Relaxed crystal structures

Tb2AuCd (P4/mmm), relaxed in r2SCAN:
{"group": "P4/mmm", "cell": {"a": 3.651, "c": 7.352}, "sites": [["Tb", "2g", 0, 0, 0.2343], ["Au", "1c", 0.5, 0.5, 0], ["Cd", "1d", 0.5, 0.5, 0.5]]}

Tb2AuGe6 (Amm2), relaxed in r2SCAN:
{"group": "Amm2", "cell": {"a": 4.114, "b": 4.065, "c": 22.065}, "sites": [["Tb", "2b", 0.5, 0, 0.158], ["Tb", "2b", 0.5, 0, 0.8157], ["Au", "2a", 0, 0, 0.3765], ["Ge", "2a", 0, 0, 0.2653], ["Ge", "2a", 0, 0, 0.6982], ["Ge", "2a", 0, 0, 0.0595], ["Ge", "2a", 0, 0, 0.9475], ["Ge", "2b", 0.5, 0, 0.4465], ["Ge", "2b", 0.5, 0, 0.5587]]}

Tb2AuGe6 (Cm), relaxed in r2SCAN:
{"group": "Cm", "cell": {"a": 21.836, "b": 4.024, "c": 4.247, "beta": 89.06}, "sites": [["Tb", "2a", 0.158, 0, 0.5], ["Tb", "2a", 0.8178, 0, 0.4806], ["Au", "2a", 0.3778, 0, -0.0544], ["Ge", "2a", 0.2655, 0, -0.0081], ["Ge", "2a", 0.6965, 0, -0.0029], ["Ge", "2a", 0.0584, 0, -0.0123], ["Ge", "2a", 0.9468, 0, 0.0921], ["Ge", "2a", 0.4462, 0, 0.4765], ["Ge", "2a", 0.5599, 0, 0.3927]]}

Tb2AuGe6 (Amm2), relaxed in PBEsol:
{"group": "Amm2", "cell": {"a": 4.067, "b": 4.037, "c": 21.894}, "sites": [["Tb", "2b", 0.5, 0, 0.158], ["Tb", "2b", 0.5, 0, 0.8131], ["Au", "2a", 0, 0, 0.3747], ["Ge", "2a", 0, 0, 0.2629], ["Ge", "2a", 0, 0, 0.6937], ["Ge", "2a", 0, 0, 0.0598], ["Ge", "2a", 0, 0, 0.9466], ["Ge", "2b", 0.5, 0, 0.4459], ["Ge", "2b", 0.5, 0, 0.5593]]}

TbAu2Ga7 (I4/mmm), relaxed in r2SCAN:
{"group": "I4/mmm", "cell": {"a": 4.385, "c": 19.783}, "sites": [["Tb", "2a", 0, 0, 0], ["Ga", "2b", 0, 0, 0.5], ["Ga", "8g", 0, 0.5, 0.102], ["Au", "4e", 0, 0, 0.174], ["Ga", "4d", 0, 0.5, 0.25]]}

Li7TbCd2 (P4/mmm), relaxed in r2SCAN:
{"group": "P4/mmm", "cell": {"a": 3.491, "c": 17.416}, "sites": [["Tb", "1a", 0, 0, 0], ["Cd", "2h", 0.5, 0.5, 0.1214], ["Li", "2g", 0, 0, 0.2033], ["Li", "2h", 0.5, 0.5, 0.2998], ["Li", "2g", 0, 0, 0.4016], ["Li", "1d", 0.5, 0.5, 0.5]]}

Li6TbCd (P4/nmm), relaxed in r2SCAN:
{"group": "P4/nmm", "origin": 2, "cell": {"a": 3.554, "c": 27.942}, "sites": [["Tb", "2c", 0.25, 0.25, 0.0455], ["Cd", "2c", 0.25, 0.25, 0.8808], ["Li", "2c", 0.25, 0.25, 0.1703], ["Li", "2c", 0.25, 0.25, 0.7707], ["Li", "2c", 0.25, 0.25, 0.2907], ["Li", "2c", 0.25, 0.25, 0.6496], ["Li", "2c", 0.25, 0.25, 0.4104], ["Li", "2c", 0.25, 0.25, 0.5293]]}

TbAu2Pb5 (P4/nmm), relaxed in r2SCAN:
{"group": "P4/nmm", "origin": 2, "cell": {"a": 3.674, "c": 32.519}, "sites": [["Au", "2c", 0.25, 0.25, 0.0228], ["Tb", "2c", 0.25, 0.25, 0.9296], ["Au", "2c", 0.25, 0.25, 0.1171], ["Pb", "2c", 0.25, 0.25, 0.8244], ["Pb", "2c", 0.25, 0.25, 0.2493], ["Pb", "2c", 0.25, 0.25, 0.6797], ["Pb", "2c", 0.25, 0.25, 0.3921], ["Pb", "2c", 0.25, 0.25, 0.5354]]}

Tb2Au3Tl11 (P4/mmm), relaxed in r2SCAN:
{"group": "P4/mmm", "cell": {"a": 3.614, "c": 33.436}, "sites": [["Au", "1c", 0.5, 0.5, 0], ["Tb", "2g", 0, 0, 0.054], ["Au", "2h", 0.5, 0.5, 0.1009], ["Tl", "2g", 0, 0, 0.1576], ["Tl", "2h", 0.5, 0.5, 0.2242], ["Tl", "2g", 0, 0, 0.294], ["Tl", "2h", 0.5, 0.5, 0.3634], ["Tl", "2g", 0, 0, 0.4314], ["Tl", "1d", 0.5, 0.5, 0.5]]}

TbAu2Pb5 (P4/mmm), relaxed in r2SCAN:
{"group": "P4/mmm", "cell": {"a": 3.606, "c": 16.816}, "sites": [["Tb", "1a", 0, 0, 0], ["Au", "2h", 0.5, 0.5, 0.0966], ["Pb", "2g", 0, 0, 0.211], ["Pb", "2h", 0.5, 0.5, 0.3577], ["Pb", "1b", 0, 0, 0.5]]}

TbAu2Pb5 (Amm2), relaxed in r2SCAN:
{"group": "Amm2", "cell": {"a": 4.828, "b": 4.868, "c": 19.464}, "sites": [["Tb", "2a", 0, 0, 0], ["Pb", "2b", 0.5, 0, 0.5027], ["Au", "2b", 0.5, 0, 0.0878], ["Au", "2a", 0, 0, 0.4158], ["Pb", "2a", 0, 0, 0.1817], ["Pb", "2a", 0, 0, 0.8144], ["Pb", "2b", 0.5, 0, 0.6858], ["Pb", "2b", 0.5, 0, 0.3248]]}
